Relaxed structures: Fm-3m TiC(100) on Pm-3n W(100)

5 cells of TiC(100) on 2 of W(100), with [031] along [011]; the film is strained by +4.2% and +4.2% in the plane and −1.7% along its normal. The learned potential PET-MAD placed the film on the substrate, for up to three pairs of terminations. DFT then relaxed up to 6 Å on each side of the interface, with the rest of the substrate held and the rest of the film rigid, and the same atoms of each slab alone.

The strained slab of Fm-3m TiC(100) alone (30 C and 30 Ti atoms), relaxed in r2SCAN+rVV10:
60
Lattice="5.037 5.037 0 -5.037 5.037 0 0 0 24" pbc="T T F"
C 0.448 1.49 6.694
C 1.455 4.512 6.694
C -1.567 5.519 6.694
C 2.462 7.534 6.694
C -0.56 8.541 6.694
Ti 2.463 2.498 6.777
Ti -0.559 3.505 6.777
Ti -3.581 4.513 6.777
Ti 3.47 5.52 6.777
Ti 0.448 6.527 6.777
Ti 0.448 1.49 8.82
C 2.463 2.497 8.805
C -0.559 3.505 8.805
C -3.581 4.512 8.805
Ti 1.456 4.513 8.82
Ti -1.567 5.52 8.82
C 3.47 5.52 8.805
C 0.448 6.527 8.805
Ti 2.463 7.535 8.82
Ti -0.559 8.542 8.82
C 0.448 1.49 10.928
Ti 2.464 2.498 10.94
Ti -0.559 3.505 10.94
Ti -3.581 4.513 10.94
C 1.456 4.512 10.928
C -1.566 5.519 10.928
Ti 3.471 5.52 10.94
Ti 0.449 6.527 10.94
C 2.463 7.534 10.928
C -0.559 8.541 10.928
Ti 0.448 1.491 13.062
C 2.465 2.496 13.069
C -0.557 3.503 13.069
C -3.579 4.511 13.069
Ti 1.456 4.513 13.062
Ti -1.567 5.521 13.062
C 3.473 5.518 13.069
C 0.45 6.525 13.069
Ti 2.463 7.536 13.062
Ti -0.559 8.543 13.062
C 0.447 1.489 15.189
Ti 2.465 2.499 15.179
Ti -0.557 3.506 15.179
Ti -3.579 4.514 15.179
C 1.454 4.511 15.189
C -1.568 5.518 15.189
Ti 3.472 5.521 15.179
Ti 0.45 6.528 15.179
C 2.462 7.533 15.189
C -0.561 8.54 15.189
Ti 0.449 1.491 17.227
Ti 1.456 4.513 17.227
Ti -1.566 5.52 17.227
Ti 2.464 7.535 17.227
Ti -0.559 8.543 17.227
C 2.463 2.496 17.315
C -0.559 3.504 17.315
C -3.581 4.511 17.315
C 3.471 5.519 17.315
C 0.449 6.526 17.315

The interface (30 C, 30 Ti and 40 W atoms), relaxed in r2SCAN+rVV10:
100
Lattice="5.037 5.037 0 -5.037 5.037 0 0 0 38.4" pbc="T T F"
W -2.518 2.518 7.463
W -2.518 7.556 7.463
W -3.766 5.031 7.587
W -1.25 5.04 7.583
W 1.271 5.031 7.587
W 3.787 5.04 7.583
W 0 2.517 8.447
W 0 7.554 8.447
W -2.516 3.767 9.914
W 2.521 3.767 9.914
W -5.035 5.037 9.921
W 0.002 5.037 9.921
W -2.519 6.304 9.915
W 2.518 6.304 9.915
W 0.001 2.518 11.088
W 0.001 7.555 11.088
W -2.519 2.519 12.39
W 2.519 2.519 12.39
W -3.778 5.037 12.39
W -1.259 5.037 12.39
W 1.259 5.037 12.39
W 3.778 5.037 12.39
W 0.004 2.544 13.621
W -0.004 7.53 13.621
W 0 0 14.826
W -2.507 3.768 14.941
W 2.511 3.786 14.872
W -2.51 6.289 14.872
W 2.507 6.307 14.941
W 0 5.037 14.983
W -0.077 2.571 16.113
W 0.079 7.504 16.113
W -3.632 4.971 17.168
W 3.635 5.105 17.168
W 2.52 2.521 17.35
W -2.518 2.52 18.097
W 1.237 4.695 18.106
W -1.235 5.385 18.107
W 0.222 1.772 18.514
W -0.219 8.306 18.514
C -2.517 2.521 20.174
C 1.474 4.555 20.213
C -1.472 5.524 20.213
C 0.523 1.523 20.423
Ti 2.52 2.521 20.363
Ti -0.518 3.58 20.446
Ti -3.463 4.572 20.374
Ti 3.466 5.507 20.374
Ti 0.52 6.499 20.447
C -0.521 8.556 20.423
C 2.52 2.521 22.431
C -3.513 4.534 22.43
C 3.515 5.545 22.43
Ti 0.509 1.511 22.508
Ti -2.517 2.521 22.466
C -0.508 3.536 22.459
Ti 1.518 4.534 22.476
Ti -1.515 5.545 22.476
C 0.511 6.543 22.459
Ti -0.507 8.569 22.508
C 0.505 1.513 24.59
C -2.518 2.521 24.566
Ti 2.52 2.521 24.593
Ti -0.504 3.529 24.592
Ti -3.521 4.534 24.59
C 1.511 4.534 24.569
C -1.509 5.546 24.569
Ti 3.524 5.546 24.59
Ti 0.506 6.551 24.592
C -0.503 8.567 24.59
Ti 0.504 1.515 26.706
Ti -2.518 2.523 26.706
C -0.501 3.527 26.713
C -3.523 4.535 26.713
Ti 1.511 4.537 26.706
Ti -1.511 5.545 26.706
C 3.528 5.542 26.713
C 0.506 6.549 26.713
C -2.516 7.557 26.713
Ti -0.504 8.567 26.706
C 0.502 1.513 28.834
C -2.52 2.52 28.834
Ti 2.521 2.523 28.823
Ti -0.502 3.53 28.823
Ti -3.524 4.538 28.823
C 1.51 4.535 28.834
C -1.512 5.542 28.834
Ti 3.528 5.545 28.823
Ti 0.506 6.553 28.823
C -0.505 8.565 28.834
Ti 0.504 1.515 30.871
Ti -2.518 2.522 30.871
Ti 1.512 4.537 30.871
Ti -1.51 5.544 30.871
Ti -0.503 8.567 30.871
C 2.519 2.52 30.959
C -0.503 3.528 30.959
C -3.525 4.535 30.959
C 3.526 5.543 30.959
C 0.504 6.55 30.959
